Relaxed point defects in CdTl2Te4 (I-4)

Each is one defect in a periodic cell, named by the atoms that it adds and removes. Nearby atoms may have rearranged, and its site needn't be the most stable one. Unless it was free, the lattice is the bulk crystal's, which may come from another functional.

One interstitial Ag atom (AgCd8Te32Tl16), relaxed in r2SCAN+rVV10 with the lattice free:
57
Lattice="-12.6156 -0.0068 0.0002 -0.0068 -12.6094 -0.0008 -12.6227 -12.6154 12.8608" pbc="T T T"
Te -1.557 -7.798 1.581
Te -4.742 -4.759 1.581
Te -8.114 -13.9 1.72
Te -10.809 -11.273 1.72
Te -1.789 -13.885 1.784
Te -4.522 -11.278 1.783
Te -8.14 -7.626 1.762
Te -10.778 -4.94 1.762
Tl -12.485 -15.626 3.13
Tl -6.427 -9.534 3.138
Ag -15.75 -6.271 3.238
Tl -6.395 -15.639 3.254
Tl -12.529 -9.536 3.256
Te -10.802 -7.673 4.633
Te -8.117 -4.889 4.635
Te -17.147 -13.943 4.651
Te -10.749 -13.906 4.705
Te -8.166 -11.253 4.707
Te -14.395 -11.236 4.651
Te -14.227 -17.273 4.835
Te -17.298 -7.885 4.826
Cd -9.451 -15.737 6.442
Cd -9.479 -9.432 6.445
Tl -6.363 -18.809 6.471
Cd -15.858 -15.648 6.499
Tl -18.951 -12.604 6.463
Tl -12.591 -12.579 6.459
Cd -15.686 -9.528 6.494
Tl -12.559 -6.363 6.473
Te -17.584 -17.052 8.226
Te -11.216 -17.11 8.186
Te -20.278 -14.437 8.214
Te -14.007 -14.359 8.209
Te -17.533 -10.817 8.207
Te -11.266 -10.743 8.212
Te -20.322 -8.068 8.186
Te -13.956 -8.128 8.224
Tl -15.77 -18.893 9.648
Tl -9.461 -18.887 9.623
Tl -15.767 -12.584 9.644
Tl -9.464 -12.585 9.639
Te -11.243 -20.653 11.048
Te -20.253 -23.408 11.085
Te -13.99 -23.434 11.077
Te -17.613 -20.704 11.068
Te -20.299 -17.126 11.053
Te -13.932 -17.077 11.07
Te -11.297 -14.377 11.089
Te -17.553 -14.343 11.075
Cd -18.921 -25.192 12.838
Cd -12.635 -25.2 12.84
Tl -22.084 -22.056 12.82
Tl -15.857 -22.122 12.812
Cd -19.04 -18.979 12.78
Cd -25.126 -18.816 12.779
Tl -22.081 -15.738 12.823
Tl -15.694 -15.662 12.813
